Relaxed structures from a DFT study of an O vacancy near the interface of amorphous HfO2 on amorphous InGaZnO4

They can include metastable forms and reference structures, such as a clean host or a free molecule. Learned potentials proposed many of the starting structures, and made any amorphous part.

A periodic cell (Ga40Hf80In40O319Zn40), relaxed in HSE06:
519
Lattice="11 11 0 -11 11 0 0 0 26.3517" pbc="T T T"
O 7.914 12.061 0.036
O -4.934 8.409 0.109
O 6.07 8.416 0.079
O -3.108 12.075 0.052
In -9.282 9.327 0.24
In 1.72 9.327 0.246
O 4.352 5.741 0.433
O 4.371 16.731 0.436
O -5.806 11.08 0.47
O 5.185 11.1 0.476
Ga 0.862 4.336 0.716
O -7.565 8.289 0.663
O 3.436 8.292 0.666
Ga 0.865 15.337 0.721
In -1.429 2.124 0.912
O -0.617 5.605 0.873
In -1.446 13.143 0.913
O -0.604 16.619 0.887
Zn -5.755 13.023 1.006
Zn 5.231 13.037 1.017
O 0.193 7.977 1.126
O 0.191 18.988 1.112
O -3.34 9.797 1.516
O 7.672 9.786 1.493
Zn -4.029 7.475 1.594
Zn 6.989 7.499 1.576
O -3.815 5.407 1.698
O -3.808 16.423 1.684
In -6.156 9.569 1.823
In 4.843 9.573 1.807
O 0.738 10.302 1.847
In -1.303 9.542 1.871
O -10.249 10.298 1.853
In -9.108 12.033 1.934
In 1.882 12.045 1.922
In -1.292 20.552 1.875
O 0.773 2.838 1.986
O 1.842 5.377 1.967
Zn 7.279 11.596 2.049
O 0.759 13.844 1.989
O 1.848 16.371 1.974
Zn -3.721 11.598 2.084
Ga -1.998 5.503 2.219
In 3.638 6.612 2.218
O -7.344 13.138 2.199
O 3.645 13.155 2.207
Ga -1.997 16.517 2.229
In 3.636 17.607 2.206
O -2.222 7.445 2.304
O -2.211 18.456 2.311
O -4.375 13.417 2.37
O 6.625 13.414 2.374
Ga 0.645 17.767 2.445
Ga 0.646 6.766 2.459
O -1.756 3.655 2.631
O 9.273 11.845 2.645
O -1.762 14.671 2.635
O -1.741 11.876 2.664
O -5.646 7.751 2.777
O 5.369 7.759 2.757
O -7.792 10.436 2.829
O 3.203 10.447 2.807
Zn 2.948 3.774 2.869
Zn 2.957 14.784 2.91
Zn -4.787 15.211 2.921
Zn 6.204 15.208 2.955
O 1.976 7.832 3.104
O 1.979 18.824 3.101
O 4.503 4.878 3.432
O -5.142 10.843 3.405
O 5.86 10.841 3.377
O 4.502 15.901 3.472
O -0.541 5.922 3.622
Ga -9.369 9.608 3.577
Ga 1.628 9.623 3.555
O -0.531 16.93 3.628
Zn -6.758 11.927 3.718
Zn 4.243 11.924 3.704
In 0.108 3.847 3.791
In 0.105 14.851 3.797
O -0.707 9.29 3.919
Zn -2.835 13.457 3.866
Zn 8.16 13.453 3.857
O -0.678 20.288 3.926
O -9.774 11.606 4.1
O 1.215 11.609 4.088
O -3.344 5.995 4.541
In -1.894 7.598 4.517
O -3.325 16.994 4.529
In -1.867 18.595 4.526
O 2 4.023 4.557
In -0.812 11.365 4.597
In 10.201 11.366 4.598
O 1.993 15.026 4.585
In -5.211 7.197 4.749
In 5.818 7.208 4.729
Ga 6.85 10.39 4.831
O 3.704 6.85 4.878
Ga -4.165 10.383 4.867
O 3.683 17.862 4.944
O -3.72 8.652 4.976
O 7.31 8.665 4.958
O -4.23 14.289 5.028
O 6.765 14.302 5.018
O -0.797 2.633 5.181
O -2.829 11.673 5.244
O 8.178 11.691 5.214
O -0.797 13.631 5.184
O -8.933 9.434 5.428
O 2.078 9.443 5.396
O -7.252 12.69 5.404
O 3.743 12.689 5.389
In 3.653 4.852 5.497
In 3.622 15.868 5.554
Ga -3.753 4.829 5.906
Ga -3.739 15.826 5.895
Ga -7.993 8.032 6.142
Ga 3.016 8.025 6.066
In -8.975 11.607 6.094
In 2.026 11.6 6.076
Zn -5.568 13.161 6.086
Zn 5.424 13.169 6.065
O -5.367 5.642 6.314
O 5.639 5.639 6.273
O -5.027 11.083 6.349
O 5.978 11.1 6.299
O -1.086 7.485 6.455
O -0.033 10.709 6.475
O -1.084 18.482 6.475
O -0.042 21.729 6.49
O -6.253 8.489 6.738
O 4.761 8.488 6.659
Zn 0.397 8.762 6.754
Zn 0.383 19.775 6.77
Ga -0.37 3.029 6.934
Ga -0.361 14.025 6.939
Ga -3.266 11.973 7.107
Ga 7.736 11.985 7.076
O 1.832 7.397 7.296
O 0.061 4.749 7.393
O -2.689 4.9 7.412
Ga 4.88 10.148 7.44
O 0.075 15.739 7.402
O -2.671 15.88 7.392
O 1.817 18.406 7.369
O 3.31 4.483 7.498
Ga -6.131 10.154 7.503
O 0.995 1.907 7.58
Ga -1.241 6.078 7.581
O 1.013 12.894 7.572
O 3.302 15.511 7.564
Ga -1.236 17.065 7.6
Zn -5.455 6.982 7.747
Zn 5.533 6.984 7.7
O -7.877 10.711 7.72
O 3.134 10.682 7.688
O -4.524 13.249 7.716
O 6.481 13.259 7.684
O -1.81 2.168 7.768
O -1.796 13.148 7.77
Zn 1.751 5.586 8.011
O 8.442 10.585 8.03
O -2.552 10.567 8.053
Zn 1.733 16.59 8.092
In -0.602 11.334 8.4
In 10.375 11.347 8.428
O -3.84 7.329 8.723
O 7.143 7.305 8.67
O 0.62 9.482 8.809
O 0.587 20.496 8.816
In -3.211 3.463 8.932
In -3.184 14.458 8.947
O 5.753 10.411 8.999
O -5.268 10.428 9.073
Zn 2.069 13.204 9.125
Zn 1.998 2.242 9.158
Ga 4.21 4.538 9.181
O 4.465 6.444 9.198
In 7.54 9.201 9.244
O -0.776 6.637 9.328
In -3.448 9.235 9.319
Ga -8.655 9.997 9.273
Ga 2.387 9.982 9.262
Ga 4.186 15.536 9.276
O 4.496 17.444 9.278
O -0.75 17.579 9.347
Zn -5.517 12.417 9.492
Zn 5.498 12.353 9.451
O 3.966 13.667 9.521
O -7.113 13.713 9.564
O -4.941 15.486 9.926
O 2.341 5.407 10.004
Ga -0.103 8.301 10.05
O -7.386 8.91 10.017
O 6.102 15.508 10.018
Ga -0.118 19.248 10.017
O 3.636 8.905 10.062
O 2.391 16.385 10.084
O -8.901 11.477 10.281
O 2.181 11.454 10.266
O -0.851 11.825 10.346
O -3.83 12.951 10.301
O 7.14 12.988 10.282
O 10.064 11.9 10.37
In 6.299 6.582 10.532
Ga 3.141 7.116 10.505
Ga 3.131 18.135 10.549
O -1.707 20.036 10.518
In -4.703 6.629 10.559
O -1.717 8.977 10.597
O -2.039 3.97 10.662
O -2.131 14.933 10.709
Ga -1.43 5.703 10.797
O 1.259 2.769 10.914
O 1.42 13.704 10.917
Ga -1.407 16.592 10.855
O 1.379 7.874 11.062
O -4.547 8.799 11.122
O 6.494 8.781 11.094
Ga -6.116 9.877 11.1
O 1.375 18.921 11.067
Ga 4.907 9.791 11.194
O 5.035 11.622 11.321
O -6.064 11.704 11.3
In 8.31 11.743 11.366
In -2.534 11.859 11.43
Ga 1.613 4.457 11.485
O -2.845 17.505 11.498
Zn 0.593 0.606 11.554
O -2.867 6.452 11.636
Zn 0.657 11.74 11.567
In 3.409 12.847 11.553
In -7.689 12.908 11.589
Ga 1.654 15.364 11.593
Zn -4.245 14.425 11.656
Zn 6.789 14.438 11.697
O 4.497 6.682 11.796
O -0.026 5.26 11.909
O -6.483 6.751 11.899
O 0.089 16.361 11.895
O 3.502 14.931 12.077
O 3.268 3.97 12.21
In -2.481 19.403 12.382
In -1.146 3.291 12.544
In -2.438 8.469 12.531
O 0.387 10.018 12.584
O 0.267 20.971 12.599
O -6.786 9.453 12.791
Ga 4.353 5.237 12.888
Ga 1.048 8.345 12.944
O 4.296 9.408 12.909
O 7.879 13.215 12.909
Ga 4.424 16.222 12.893
Ga 0.996 19.341 12.944
O -2.829 10.543 12.986
O 8.094 10.539 12.973
O -3.277 13.127 12.984
O -5.053 15.339 13.136
O -0.324 1.536 13.194
O -0.356 12.631 13.23
In -1.579 14.443 13.224
O 6.159 15.568 13.196
O -8.437 12.057 13.326
O 2.597 12.056 13.302
O -0.622 7.533 13.362
O 2.011 17.744 13.448
O -0.656 18.489 13.39
O 2.006 6.724 13.467
Zn -5.508 8.269 13.462
O 1.273 14.947 13.596
O 0.95 3.883 13.677
Zn -3.286 5.858 13.763
Zn 5.643 8.499 13.815
O -3.791 7.696 13.857
Zn -0.78 10.735 13.895
Zn 10.088 10.696 13.879
O -1.681 4.678 14.017
O 7.37 7.903 13.968
Hf 0.29 16.723 14.025
Hf 0.23 5.77 14.143
Zn -7.785 10.36 14.111
Zn 3.192 10.367 14.139
Hf 1.354 13.132 14.425
Hf 1.312 2.094 14.487
Hf -3.65 11.899 14.649
Hf 7.342 12.004 14.609
O 4.297 5.585 14.736
O 4.193 16.497 14.73
O 1.871 8.864 14.764
O 1.823 19.866 14.751
O 5.593 13.267 15.078
O -5.389 13.26 15.154
Zn -2.674 17.9 15.212
Hf 3.034 7.186 15.292
O -6.301 8.195 15.323
Hf -5.235 15.264 15.26
Hf 2.972 18.16 15.26
O -2.105 10.826 15.407
O 8.845 10.882 15.387
Hf 5.639 15.249 15.407
O 4.778 8.24 15.545
O 0.608 11.294 15.508
O -3.491 16.081 15.533
O -10.44 11.306 15.55
O -3.703 5.24 15.748
O -5.012 10.803 15.715
O 6.016 10.831 15.722
O -2.588 13.318 15.685
O 8.354 13.371 15.724
O -0.978 16.933 15.703
O 1.654 5.728 15.823
O 1.547 16.738 15.811
O -0.798 6.014 15.937
O -8.242 13.579 15.88
O 2.809 13.599 15.855
O -0.018 2.766 15.982
O -7.752 10.745 16.04
O 0.06 13.766 15.975
O 3.241 10.79 16.058
Hf -1.825 4.279 16.192
Hf -1.789 15.138 16.318
Hf -1.033 12.084 16.547
Hf -6.546 12.265 16.526
Hf 4.474 12.254 16.533
Hf -1.117 1.133 16.57
Hf 1.328 9.749 16.703
Hf -9.685 9.75 16.668
Hf -5.165 9.008 16.773
O 7.613 7.787 16.855
O -3.481 8.043 16.943
Hf 6.002 9.127 16.987
O -0.187 8.269 17.146
O 2.398 18.853 17.143
O -0.237 19.206 17.091
O 2.433 7.864 17.179
O 5.339 15.272 17.34
O -5.487 15.373 17.317
Hf 0.605 6.421 17.446
Hf 1.701 3.312 17.514
Hf 1.758 14.334 17.485
Hf 0.662 17.44 17.505
O -0.093 15.408 17.629
O -0.134 4.339 17.677
O -0.542 10.607 17.836
O 10.31 10.561 17.829
O -5.907 7.395 17.909
O -2.696 4.586 17.976
O -5.205 12.473 18.028
O 5.86 12.493 18.031
O -2.662 15.617 18.007
Hf -4.239 6.089 18.131
O 5.226 7.511 18.084
Hf -1.954 8.757 18.144
Hf -4.295 17.063 18.237
Hf -1.966 19.688 18.183
O -1.716 1.931 18.338
O 7.525 10.032 18.277
O -1.634 13.035 18.254
O -7.566 13.304 18.277
O 3.462 13.263 18.261
O -8.799 10.26 18.35
O 2.183 10.277 18.386
O -5.92 9.914 18.499
O 4.919 10.039 18.509
O 2.09 5.131 18.557
O -3.049 10.418 18.55
O 2.119 16.156 18.558
O 0.972 1.926 18.701
O 1.023 13.043 18.735
Hf -7.447 8.488 19.006
Hf 3.513 8.53 19.044
Hf -5.802 14.224 19.12
O -2.876 7.173 19.196
Hf 5.219 14.219 19.16
Hf -1.197 3.746 19.307
O -0.416 6.154 19.324
Hf -1.109 14.787 19.34
O -2.859 18.157 19.256
O -0.403 17.102 19.358
Hf -1.34 11.434 19.632
O 1.652 18.735 19.647
O -5.142 5.267 19.692
O 1.65 7.784 19.71
Hf -4.702 11.254 19.738
Hf 6.275 11.257 19.69
Hf 9.851 11.426 19.676
Hf -8.439 11.816 19.709
Hf 2.558 11.844 19.692
O -5.175 16.271 19.775
O -0.987 20.01 19.941
O -1.038 8.98 19.98
O -4.193 13.49 20.142
O 6.835 13.497 20.195
Hf 1.367 5.781 20.369
O -6.46 12.248 20.37
O 4.555 12.28 20.372
Hf 1.406 16.752 20.405
O -2.358 4.758 20.548
O -6.747 7.571 20.646
O -7.994 9.888 20.598
O 2.977 9.935 20.637
O 0.493 11.184 20.633
O -2.342 15.739 20.573
O 0.405 4.05 20.721
O 4.234 7.606 20.697
O 8.15 11.031 20.667
O -10.388 11.147 20.654
O -1.286 13.201 20.738
O -1.255 2.165 20.788
O -6.813 14.81 20.803
O 4.154 14.836 20.792
O 0.446 15.035 20.767
Hf -1.749 6.676 20.912
O -2.901 11.185 20.914
Hf -1.736 17.644 20.962
Hf 0.829 20.089 21.042
Hf 0.775 9.133 21.054
O -5.011 9.916 21.423
O 5.996 9.957 21.439
O -8.723 13.016 21.384
O 2.276 12.985 21.403
Hf 4.654 5.715 21.632
Hf 4.67 16.716 21.596
Hf -3.524 14.537 21.723
O 0.183 18.035 21.749
Hf -3.494 3.571 21.754
O 0.149 7.035 21.754
Hf 0.408 2.298 21.91
O -3.084 7.831 21.864
Hf 0.384 13.2 21.879
O -3.078 18.832 21.857
O 2.528 5.915 21.989
O 2.553 16.937 22.011
O -4.496 5.23 22.29
Hf -6.798 9.215 22.256
Hf 4.179 9.228 22.267
Hf 7.904 9.781 22.33
Hf -6.879 13.325 22.325
Hf 4.125 13.331 22.329
O -4.485 16.217 22.307
Hf -3.09 9.782 22.381
O -0.905 20.573 22.53
O 2.076 8.686 22.609
O -0.929 9.559 22.579
O 2.099 19.681 22.6
O -6.968 11.212 22.84
O -2.06 5.641 22.861
O 4.045 11.23 22.85
O -4.851 13.412 22.877
O 6.16 13.434 22.893
O -2.036 16.68 22.88
O -5.91 7.392 23.084
O 5.096 7.396 23.104
O -2.285 2.914 23.239
O 4.145 4.283 23.221
O -2.311 13.916 23.218
O 4.151 15.284 23.215
Hf 1.524 6.961 23.448
O 0.605 0.844 23.455
O 0.611 11.805 23.463
O 0.384 14.369 23.529
Hf 1.538 17.972 23.478
O 0.415 3.429 23.551
Hf -3.753 6.743 23.568
Hf -3.759 17.748 23.576
O 8.516 11.142 23.94
O -2.489 11.132 24.003
O -3.751 8.786 24.103
O 7.271 8.798 24.069
Hf 10.389 10.427 24.346
O -7.748 13.104 24.295
O 3.255 13.115 24.301
Hf -1.309 15.409 24.331
Hf -1.325 4.439 24.354
Hf -0.61 10.419 24.386
O -7.026 9.264 24.501
O 3.965 9.275 24.505
O 0.088 6.034 24.598
O -4.884 11.325 24.58
O 6.124 11.326 24.587
Hf -3.681 12.996 24.57
Hf 7.328 12.999 24.57
O 0.091 17.02 24.593
O 2.952 6.345 24.687
O 2.958 17.344 24.708
O -5.109 5.858 24.892
O 0.613 8.641 24.9
Hf -6.878 11.236 24.871
Hf 4.126 11.246 24.879
O -5.116 16.855 24.898
O 0.625 19.63 24.877
Hf 1.202 2.056 25.02
Hf 1.197 13.061 25.012
Hf 3.991 4.367 25.188
Hf 3.988 15.362 25.18
O -2.506 6.369 25.251
Hf -6.416 7.429 25.332
Hf 4.568 7.428 25.33
O -2.522 17.383 25.27
O -2.792 3.631 25.571
O -2.777 14.623 25.562
O -5.45 14.088 25.748
Hf -3.73 10.037 25.79
Hf 7.285 10.026 25.765
O 5.543 14.091 25.756
O -1.693 20.258 25.847
O -0.2 0.786 25.91
O -0.281 3.325 25.94
Hf -0.847 7.286 25.864
O -1.704 9.255 25.887
O -0.209 11.807 25.922
O -0.278 14.34 25.937
Hf -0.847 18.284 25.853
O 2.247 3.695 26.003
O 2.241 14.697 25.995
O -8.619 11.38 26.119
O 2.376 11.384 26.119
Zn -4.155 15.821 26.241
Zn -4.188 4.806 26.257
